Relaxed surfaces of NiPt2 (R-3m)

Miller indices refer to the conventional cell with roughly a = 2.7 Å, c = 20.0 Å. A slab's termination, or an adsorbate's site, needn't be the most stable one. Unless it was free, the lattice is the bulk crystal's, which may come from another functional.

A (0001) slab (2 Ni and 4 Pt atoms), relaxed in r2SCAN:
6
Lattice="2.7343 0 0 -1.3672 2.368 0 0 0 24.8909" pbc="T T F"
Pt 0 1.579 7.135
Ni 1.367 0.789 9.167
Pt 0 0 11.217
Pt 1.367 0.789 13.674
Ni 0 0 15.724
Pt 0 1.579 17.756

A (0001) slab with F added as an adsorbate (1 F, 14 Ni and 28 Pt atoms, net moment 0.2 μB), relaxed in r2SCAN with the first 21 atoms held:
43
Lattice="-1.3672 7.104 0 -6.8359 2.368 0 0 0 24.8909" pbc="T T F"
Pt -2.734 1.579 5.885
Pt -6.836 3.947 5.885
Pt -4.102 3.947 5.885
Pt -1.367 3.947 5.885
Pt -5.469 6.315 5.885
Pt -2.734 6.315 5.885
Pt -6.836 8.683 5.885
Ni -1.367 0.789 7.917
Ni -5.469 3.157 7.917
Ni -2.734 3.157 7.917
Ni -6.836 5.525 7.917
Ni -4.102 5.525 7.917
Ni -1.367 5.525 7.917
Ni -5.469 7.893 7.917
Pt 0 0 9.967
Pt -4.102 2.368 9.967
Pt -1.367 2.368 9.967
Pt -5.469 4.736 9.967
Pt -2.734 4.736 9.967
Pt -6.836 7.104 9.967
Pt -4.102 7.104 9.967
Pt -1.365 0.791 12.436
Pt -5.469 3.161 12.418
Pt -2.735 3.156 12.436
Pt -6.838 5.528 12.436
Pt -4.102 5.526 12.431
Pt -1.369 5.525 12.418
Pt -5.467 7.894 12.418
Ni -4.146 2.344 14.487
Ni -1.367 2.369 14.488
Ni -5.471 4.736 14.479
Ni -2.732 4.736 14.479
Ni -4.102 7.108 14.479
Ni -6.836 7.156 14.487
Ni -8.159 9.448 14.487
Pt -2.73 1.581 16.509
Pt -1.369 3.943 16.509
Pt -6.839 3.952 16.509
Pt -4.097 3.953 16.507
Pt -5.466 6.31 16.507
Pt -2.741 6.317 16.507
Pt -6.836 8.684 16.559
F -6.834 8.683 18.578

A (0001) slab with F added as an adsorbate (1 F, 14 Ni and 28 Pt atoms, net moment 0.4 μB), relaxed in r2SCAN with the first 21 atoms held:
43
Lattice="-1.3672 7.104 0 -6.8359 2.368 0 0 0 24.8909" pbc="T T F"
Pt -2.734 1.579 5.885
Pt -6.836 3.947 5.885
Pt -4.102 3.947 5.885
Pt -1.367 3.947 5.885
Pt -5.469 6.315 5.885
Pt -2.734 6.315 5.885
Pt -6.836 8.683 5.885
Ni -1.367 0.789 7.917
Ni -5.469 3.157 7.917
Ni -2.734 3.157 7.917
Ni -6.836 5.525 7.917
Ni -4.102 5.525 7.917
Ni -1.367 5.525 7.917
Ni -5.469 7.893 7.917
Pt 0 0 9.967
Pt -4.102 2.368 9.967
Pt -1.367 2.368 9.967
Pt -5.469 4.736 9.967
Pt -2.734 4.736 9.967
Pt -6.836 7.104 9.967
Pt -4.102 7.104 9.967
Pt -1.361 0.789 12.428
Pt -5.468 3.16 12.427
Pt -2.732 3.157 12.428
Pt -6.839 5.526 12.437
Pt -4.103 5.527 12.432
Pt -1.368 5.527 12.42
Pt -5.467 7.892 12.422
Ni -1.392 2.339 14.504
Ni -4.102 2.363 14.471
Ni -5.476 4.743 14.484
Ni -2.732 4.739 14.477
Ni -6.85 7.128 14.478
Ni -4.083 7.13 14.479
Ni -8.17 9.447 14.501
Pt -2.741 1.589 16.528
Pt -6.838 3.951 16.513
Pt -4.101 3.963 16.495
Pt -1.365 3.951 16.507
Pt -5.467 6.31 16.489
Pt -2.731 6.317 16.51
Pt -6.827 8.691 16.529
F -4.125 1.445 18.368

A (0001) slab with F added as an adsorbate (1 F, 14 Ni and 28 Pt atoms, net moment 0.5 μB), relaxed in r2SCAN with the first 21 atoms held:
43
Lattice="-1.3672 7.104 0 -6.8359 2.368 0 0 0 24.8909" pbc="T T F"
Pt -2.734 1.579 5.885
Pt -6.836 3.947 5.885
Pt -4.102 3.947 5.885
Pt -1.367 3.947 5.885
Pt -5.469 6.315 5.885
Pt -2.734 6.315 5.885
Pt -6.836 8.683 5.885
Ni -1.367 0.789 7.917
Ni -5.469 3.157 7.917
Ni -2.734 3.157 7.917
Ni -6.836 5.525 7.917
Ni -4.102 5.525 7.917
Ni -1.367 5.525 7.917
Ni -5.469 7.893 7.917
Pt 0 0 9.967
Pt -4.102 2.368 9.967
Pt -1.367 2.368 9.967
Pt -5.469 4.736 9.967
Pt -2.734 4.736 9.967
Pt -6.836 7.104 9.967
Pt -4.102 7.104 9.967
Pt -1.367 0.789 12.42
Pt -5.465 3.156 12.431
Pt -2.735 3.161 12.431
Pt -6.835 5.525 12.426
Pt -4.105 5.523 12.431
Pt -1.368 5.525 12.426
Pt -5.469 7.894 12.426
Ni -6.834 2.369 14.474
Ni -4.073 2.357 14.5
Ni -1.369 2.369 14.474
Ni -5.492 4.717 14.5
Ni -2.739 4.766 14.5
Ni -6.836 7.104 14.477
Ni -4.101 7.102 14.474
Pt -2.738 1.579 16.511
Pt -6.833 3.95 16.511
Pt -4.102 3.947 16.514
Pt -1.366 3.948 16.505
Pt -5.471 6.315 16.505
Pt -2.733 6.311 16.511
Pt -6.835 8.681 16.505
F -1.367 0.789 18.322
